Relaxed structures from a DFT study of Ti(NMe2)4 adsorbed on a free monolayer of h-BN

They can include metastable forms and reference structures, such as a clean host or a free molecule. Learned potentials proposed many of the starting structures, and made any amorphous part.

A slab (25 B, 8 C, 24 H, 29 N and 1 Ti atoms), relaxed in r2SCAN+rVV10 with the first atom held:
87
Lattice="12.5026 0 0 -6.2513 10.8276 0 0 0 24" pbc="T T F"
B 0 1.444 5.028
N 1.25 0.723 5.019
N 3.751 0.723 5.023
N 6.252 0.723 5.03
N 8.752 0.723 5.038
N 11.252 0.722 5.031
B 2.5 1.445 5.016
B 5.001 1.445 5.016
B 7.502 1.445 5.029
B 10.002 1.444 5.037
N 0 2.888 5.035
N 2.501 2.888 5.008
N 5.001 2.888 4.997
N 7.502 2.888 5.019
N 10.002 2.888 5.04
B -1.25 3.61 5.039
B 1.251 3.609 5.024
B 3.752 3.61 5.001
B 6.251 3.611 5.004
B 8.752 3.61 5.027
N -1.25 5.053 5.04
N 1.251 5.053 5.028
N 3.751 5.054 4.997
N 6.252 5.053 4.987
N 8.752 5.054 5.018
B -2.501 5.775 5.028
B 0 5.775 5.037
B 2.501 5.775 5.009
B 5.003 5.774 4.99
B 7.501 5.775 5.002
N -2.5 7.219 5.026
N 0.001 7.219 5.04
N 2.501 7.219 5.009
N 5.001 7.219 4.989
N 7.502 7.219 4.99
B -3.751 7.94 5.009
B -1.25 7.941 5.037
B 1.251 7.941 5.031
B 3.752 7.941 5.003
B 6.252 7.94 4.992
N -3.751 9.384 5.016
N -1.25 9.385 5.038
N 1.251 9.384 5.039
N 3.751 9.384 5.02
N 6.252 9.384 4.997
B -5.001 10.106 5.01
B -2.5 10.107 5.028
B 0 10.107 5.038
B 2.501 10.106 5.033
B 5.002 10.106 5.016
H 3.983 6.45 7.465
H 7.23 8.451 7.525
H 6.226 2.335 7.588
H 3.815 2.652 7.557
H 8.672 6.467 7.582
H 2.329 6.384 8.089
H 3.22 7.921 8.086
C 3.32 6.836 8.251
C 3.88 3.206 8.505
H 3.087 3.957 8.515
C 6.765 8.135 8.47
H 5.722 8.457 8.46
C 6.239 2.848 8.561
C 8.232 6.254 8.568
H 7.221 3.315 8.671
N 5.178 3.823 8.667
H 8.307 5.176 8.735
N 6.862 6.704 8.655
H 6.153 2.07 9.338
H 3.671 2.481 9.309
H -3.635 6.749 9.319
H 7.282 8.684 9.275
Ti 5.492 5.575 9.411
N 3.858 6.527 9.555
H 2.036 6.556 10.614
C 3.044 6.995 10.646
H 2.921 8.088 10.618
N 6.071 5.246 11.201
H 5.091 3.402 11.378
H 7.171 7.024 11.358
H 3.505 6.726 11.596
C 5.717 4.073 11.968
C 6.913 6.148 11.955
H 6.611 3.515 12.287
H 7.847 5.659 12.271
H 5.164 4.342 12.88
H 6.409 6.497 12.869

A slab (25 B, 8 C, 24 H, 29 N and 1 Ti atoms), relaxed in r2SCAN+rVV10 with the first atom held:
87
Lattice="12.5026 0 0 -6.2513 10.8276 0 0 0 24" pbc="T T F"
B 0 1.444 5.028
N 1.25 0.722 5.024
N 3.751 0.723 5.02
N 6.252 0.723 5.017
N 8.752 0.723 5.007
N 11.252 0.722 5.022
B 2.5 1.444 5.016
B 5.001 1.444 5.018
B 7.502 1.444 5.017
B 10.002 1.444 5.021
N 0 2.888 5.03
N 2.5 2.888 5.003
N 5.001 2.888 5.016
N 7.502 2.888 5.027
N 10.002 2.888 5.034
B -1.25 3.61 5.033
B 1.25 3.61 5.017
B 3.751 3.611 5.008
B 6.252 3.61 5.024
B 8.752 3.61 5.034
N -1.25 5.054 5.028
N 1.25 5.054 5.015
N 3.751 5.053 5.012
N 6.251 5.054 5.029
N 8.752 5.054 5.039
B -2.5 5.775 5.032
B 0 5.776 5.008
B 2.501 5.776 5.015
B 5 5.776 5.029
B 7.501 5.775 5.038
N -2.5 7.219 5.027
N 0 7.219 4.983
N 2.5 7.219 5.005
N 5.001 7.219 5.037
N 7.502 7.219 5.04
B -3.751 7.941 5.032
B -1.25 7.941 5.007
B 1.251 7.941 4.989
B 3.75 7.941 5.024
B 6.251 7.94 5.031
N -3.751 9.385 5.028
N -1.25 9.385 5.015
N 1.25 9.385 4.996
N 3.751 9.384 5.002
N 6.252 9.385 5.014
B -5.001 10.106 5.022
B -2.5 10.107 5.022
B 0.001 10.107 5.008
B 2.501 10.106 5.001
B 5.001 10.106 5.011
H 1.282 7.185 7.496
H 3.321 10.453 7.525
H 2.575 3.872 7.561
H 4.92 4.572 7.57
H 5.461 9.216 7.654
H -0.025 8.279 7.974
H -0.243 6.518 8.09
C 0.482 7.336 8.234
C 2.456 4.342 8.548
H 1.928 9.858 8.45
C 3.01 10.002 8.479
H 1.423 4.68 8.641
C 4.747 5.011 8.563
N 3.378 5.441 8.727
H 5.442 5.845 8.68
N 3.69 8.751 8.72
C 5.126 8.906 8.655
H 5.635 7.97 8.897
H 2.62 3.55 9.298
H 5.021 4.244 9.306
H 3.233 10.743 9.265
H 5.482 9.667 9.368
Ti 2.917 7.157 9.477
N 1.034 7.353 9.568
H -0.493 8.469 10.497
H -0.692 6.713 10.594
C 0.055 7.521 10.608
N 3.557 7.11 11.277
H 3.507 5.022 11.45
H 3.752 9.191 11.435
H 0.543 7.52 11.582
C 3.767 5.901 12.042
C 3.908 8.292 12.033
H 4.816 5.802 12.361
H 4.962 8.27 12.351
H 3.299 8.38 12.946
H 3.151 5.891 12.954

A slab (25 B, 8 C, 24 H, 29 N and 1 Ti atoms), relaxed in r2SCAN+rVV10 with the first atom held:
87
Lattice="12.5026 0 0 -6.2513 10.8276 0 0 0 24" pbc="T T F"
B 0 1.444 5.028
N 1.25 0.722 5.035
N 3.752 0.723 5.02
N 6.252 0.722 5.006
N 8.752 0.722 5.007
N 11.252 0.722 5.02
B 2.501 1.444 5.028
B 5.003 1.444 5.003
B 7.502 1.444 5.008
B 10.001 1.444 5.005
N 0 2.888 5.031
N 2.501 2.888 5.029
N 5.002 2.888 4.986
N 7.502 2.888 4.987
N 10.002 2.888 4.99
B -1.251 3.609 5.018
B 1.251 3.609 5.039
B 3.752 3.609 5.015
B 6.252 3.609 4.99
B 8.752 3.609 4.989
N -1.25 5.053 5.034
N 1.251 5.053 5.049
N 3.751 5.053 5.032
N 6.252 5.053 5.002
N 8.752 5.053 4.997
B -2.5 5.775 5.024
B 0 5.775 5.048
B 2.501 5.775 5.048
B 5.002 5.775 5.025
B 7.502 5.775 5.009
N -2.5 7.219 5.042
N 5.002 7.218 5.041
N 7.502 7.218 5.034
B -3.75 7.941 5.04
B -1.25 7.941 5.047
B 3.751 7.941 5.045
B 6.252 7.941 5.04
N -3.75 9.384 5.043
N -1.25 9.384 5.039
N 1.251 9.384 5.046
N 3.751 9.384 5.034
N 6.252 9.384 5.041
B -5.001 10.106 5.04
B -2.5 10.106 5.033
B 0.001 10.107 5.032
B 2.5 10.107 5.03
B 5.001 10.106 5.031
N 0 7.219 5.055
N 2.501 7.219 5.054
B 1.251 7.941 5.054
H 7.614 4.046 7.506
H 5.079 0.109 7.566
H 10.922 2.183 7.567
H 4.174 2.385 7.589
H 3.621 10.783 7.568
H 8.558 5.398 8.148
H 6.782 5.469 8.146
C 7.644 4.802 8.302
C 5.529 0.332 8.544
C 10.423 2.402 8.523
C 4.7 2.572 8.537
C 9.464 0.214 8.556
H 10.21 3.472 8.556
H 4.974 3.628 8.57
H 0.162 10.525 8.649
N 9.209 1.631 8.678
N 5.869 1.731 8.671
H 2.296 10.461 8.692
H 4.804 0.019 9.313
H 11.152 2.175 9.319
H 3.971 2.387 9.344
H 3.939 10.694 9.308
Ti 7.556 2.279 9.431
N 7.617 4.167 9.599
C 7.653 5.093 10.7
H 8.563 5.712 10.678
H 6.794 5.78 10.678
N 7.532 1.593 11.214
H 9.617 1.448 11.386
H 5.442 1.598 11.375
H 7.632 4.549 11.645
C 6.323 1.345 11.967
C 8.717 1.26 11.974
H 8.719 0.201 12.275
H 6.244 0.289 12.268
H 6.296 1.944 12.89
H 8.782 1.857 12.896

A slab (25 B, 8 C, 24 H, 29 N and 1 Ti atoms), relaxed in r2SCAN+rVV10 with the first atom held:
87
Lattice="12.5026 0 0 -6.2513 10.8276 0 0 0 24" pbc="T T F"
B 0 1.444 5.028
N 1.25 0.722 5.024
N 3.751 0.721 5.003
N 6.251 0.722 4.996
N 8.752 0.722 5.017
N 11.252 0.722 5.034
B 2.501 1.444 5.019
B 5.001 1.444 5.021
B 7.501 1.444 5.008
B 10.002 1.444 5.028
N 0 2.888 5.018
N 2.5 2.888 5.016
N 5.001 2.887 5.035
N 7.502 2.888 5.017
N 10.002 2.888 5.03
B -1.25 3.61 5.027
B 1.251 3.609 5.018
B 3.751 3.608 5.028
B 6.251 3.609 5.032
B 8.752 3.609 5.027
N -1.25 5.053 5.028
N 1.251 5.053 5.023
N 3.751 5.053 5.026
N 6.251 5.053 5.041
N 8.752 5.053 5.033
B -2.501 5.775 5.028
B 0 5.775 5.024
B 2.501 5.775 5.023
B 5.001 5.775 5.036
B 7.501 5.775 5.035
N -2.5 7.219 5.016
N 0 7.219 5.016
N 2.501 7.219 5.023
N 5.001 7.219 5.037
N 7.502 7.219 5.029
B -3.751 7.941 5.007
B -1.25 7.941 5.006
B 1.25 7.941 5.011
B 3.751 7.941 5.029
B 6.251 7.941 5.032
N -3.751 9.384 4.982
N -1.25 9.384 4.99
N 1.25 9.384 4.996
N 3.751 9.384 5.028
N 6.252 9.384 5.029
B -5.001 10.106 5.012
B -2.5 10.106 4.985
B 0 10.107 4.993
B 2.5 10.106 5.013
B 5.001 10.106 5.033
H -3.107 10.502 7.49
H 0.756 10.591 7.502
H 0.969 2.482 7.6
H 2.767 4.124 7.556
H 7.039 2.238 7.695
H -2.867 8.813 7.964
H -4.478 9.557 8.082
C -3.401 9.741 8.226
H -0.487 9.679 8.38
C 0.199 10.526 8.447
C 3.099 3.759 8.539
C 1.325 2.164 8.592
H 4.181 3.907 8.594
N 5.734 0.922 8.724
H 1.069 1.111 8.722
C 6.614 2.069 8.697
N 2.748 2.372 8.738
H 6.084 2.979 8.989
H 0.939 10.302 9.233
H 0.753 2.744 9.334
H 2.632 4.408 9.298
H 7.459 1.945 9.393
Ti 3.97 1.08 9.483
N -3.095 10.197 9.562
H -2.966 8.307 10.485
H -4.557 9.074 10.583
C -3.476 9.275 10.599
N 4.255 1.636 11.289
H 6.116 0.683 11.445
H 2.466 2.712 11.463
H -3.218 9.686 11.575
C 5.438 1.292 12.046
C 3.343 2.453 12.058
H 5.984 2.191 12.372
H 3.821 3.387 12.391
H 5.184 0.723 12.952
H 2.999 1.928 12.961

A slab (25 B and 25 N atoms), relaxed in r2SCAN+rVV10 with the first atom held:
50
Lattice="12.5026 0 0 -6.2513 10.8276 0 0 0 17" pbc="T T F"
B 0 1.444 5.028
N 1.25 0.722 5.036
N 3.751 0.722 5.042
N 6.251 0.722 5.036
N 8.752 0.722 5.029
N 11.252 0.722 5.028
B 2.5 1.444 5.041
B 5.001 1.444 5.045
B 7.501 1.444 5.036
B 10.002 1.444 5.026
N 0 2.888 5.024
N 2.5 2.888 5.045
N 7.501 2.888 5.044
N 10.002 2.888 5.026
B -1.25 3.609 5.025
B 1.25 3.609 5.035
B 8.752 3.609 5.038
N -1.25 5.053 5.027
N 1.25 5.053 5.037
N 8.752 5.053 5.046
B -2.501 5.775 5.037
B 0 5.775 5.031
N -2.501 7.219 5.04
N 0 7.219 5.03
N 2.5 7.219 5.048
B -3.751 7.941 5.05
B -1.25 7.94 5.033
B 1.25 7.94 5.036
N -3.751 9.384 5.046
N -1.25 9.384 5.033
N 1.25 9.384 5.032
N 3.751 9.384 5.043
B -5.001 10.106 5.045
B -2.501 10.106 5.04
B 0 10.106 5.032
B 2.5 10.106 5.034
B 5.001 10.106 5.041
N 5.001 2.888 5.056
B 3.751 3.609 5.056
B 6.251 3.609 5.057
N 3.751 5.053 5.063
N 6.251 5.053 5.068
B 2.5 5.775 5.05
B 5.001 5.775 5.068
B 7.501 5.775 5.06
N 5.001 7.219 5.067
N 7.501 7.219 5.062
B 3.751 7.941 5.054
B 6.251 7.94 5.063
N 6.251 9.384 5.052
